Relaxed structures from a DFT study of gaseous GeH2(NH3); name: amminedihydridogermanium

They can include metastable forms and fragments. An ion may have rearranged or come apart. Learned potentials proposed many of the starting structures.

The neutral form of GeH2(NH3) (1 Ge, 5 H and 1 N atoms, singlet), relaxed in ωB97X-D3(BJ):
7
pbc="F F F"
Ge -1.402 0.229 -0.32
H -1.501 -0.899 0.8
H -1.12 1.37 0.756
N 0.746 -0.131 -0.31
H 1.085 -0.171 0.643
H 0.96 -1.01 -0.769
H 1.232 0.612 -0.8

The cation of GeH2(NH3) (1 Ge, 5 H and 1 N atoms, charge +1, doublet), relaxed in ωB97X-D3(BJ):
7
pbc="F F F"
Ge -1.224 0.205 0.21
H -1.446 -1.064 1.038
H -1.026 1.527 0.958
N 0.661 -0.122 -0.459
H 1.325 -0.205 0.314
H 0.724 -0.982 -1.005
H 0.987 0.641 -1.055

The anion of GeH2(NH3) (1 Ge, 5 H and 1 N atoms, charge -1, doublet), relaxed in ωB97X-D3(BJ):
7
pbc="F F F"
Ge -2.209 -0.103 0.522
H -1.046 0.034 1.638
H -1.52 1.038 -0.399
N 1.458 -0.098 -0.541
H 0.601 0.45 -0.619
H 1.247 -0.958 -1.04
H 1.468 -0.363 0.44

The neutral form of GeH(NH3) (1 Ge, 4 H and 1 N atoms, doublet), relaxed in ωB97X-D3(BJ):
6
pbc="F F F"
Ge 0.393 -0.811 1.431
H -1.066 -0.213 1.702
N 0.196 0.141 -0.548
H -0.609 -0.239 -1.034
H 1.023 -0.017 -1.113
H 0.062 1.14 -0.437

The cation of GeH(NH3) (1 Ge, 4 H and 1 N atoms, charge +1, singlet), relaxed in ωB97X-D3(BJ):
6
pbc="F F F"
Ge 0.47 -0.799 1.344
H -0.966 -0.272 1.734
N 0.174 0.138 -0.521
H -0.652 -0.233 -0.996
H 0.968 0.026 -1.151
H 0.006 1.14 -0.41

The anion of GeH(NH3) (1 Ge, 4 H and 1 N atoms, charge -1, triplet), relaxed in ωB97X-D3(BJ):
6
pbc="F F F"
Ge -0.849 -0.772 2.278
H 0.53 0.014 1.911
N 0.295 0.32 -1.238
H 0.109 -0.661 -1.43
H -0.616 0.769 -1.276
H 0.531 0.33 -0.245
